Relaxed structures: Fm-3m NaI(100) on Fm-3m KCl(100)

1 cell of NaI(100) on 1 of KCl(100), with [01-1] along [011]; the film is strained by −2.2% and −2.2% in the plane and +1.2% along its normal. The learned potential PET-MAD placed the film on the substrate, for up to three pairs of terminations. DFT then relaxed up to 6 Å on each side of the interface, with the rest of the substrate held and the rest of the film rigid, and the same atoms of each slab alone.

The interface (6 Cl, 6 I, 6 K and 6 Na atoms), relaxed in r2SCAN+rVV10:
24
Lattice="4.4126 0 0 0 4.4126 0 0 0 48" pbc="T T F"
Cl 4.41 0.002 6.529
K 2.205 2.208 6.554
K 0.007 0.005 9.646
Cl 2.209 2.209 9.647
Cl 0 0 12.771
K 2.206 2.206 12.771
K 0 0 15.891
Cl 2.206 2.206 15.891
Cl 4.396 0.033 18.99
K 2.193 2.235 19.034
K 4.394 0.043 22.062
Cl 2.188 2.248 22.211
Na 2.192 2.235 25.194
I 4.396 0.033 25.398
I 2.188 2.244 28.521
Na 4.392 0.037 28.58
I 4.395 0.041 31.746
Na 2.188 2.248 31.746
Na 4.395 0.041 34.974
I 2.188 2.248 34.974
I 4.397 0.041 38.156
Na 2.196 2.249 38.228
Na 4.403 0.042 41.273
I 2.195 2.248 41.471

The strained slab of Fm-3m NaI(100) alone (6 I and 6 Na atoms), relaxed in r2SCAN+rVV10:
12
Lattice="4.4126 0 0 0 4.4126 0 0 0 30.24" pbc="T T F"
I 4.392 0.059 7.013
Na 2.184 2.265 7.208
Na 4.393 0.059 10.239
I 2.184 2.259 10.324
I 4.395 0.041 13.501
Na 2.188 2.248 13.501
Na 4.395 0.041 16.73
I 2.188 2.248 16.73
I 4.397 0.041 19.911
Na 2.196 2.249 19.984
Na 4.403 0.042 23.028
I 2.195 2.248 23.227
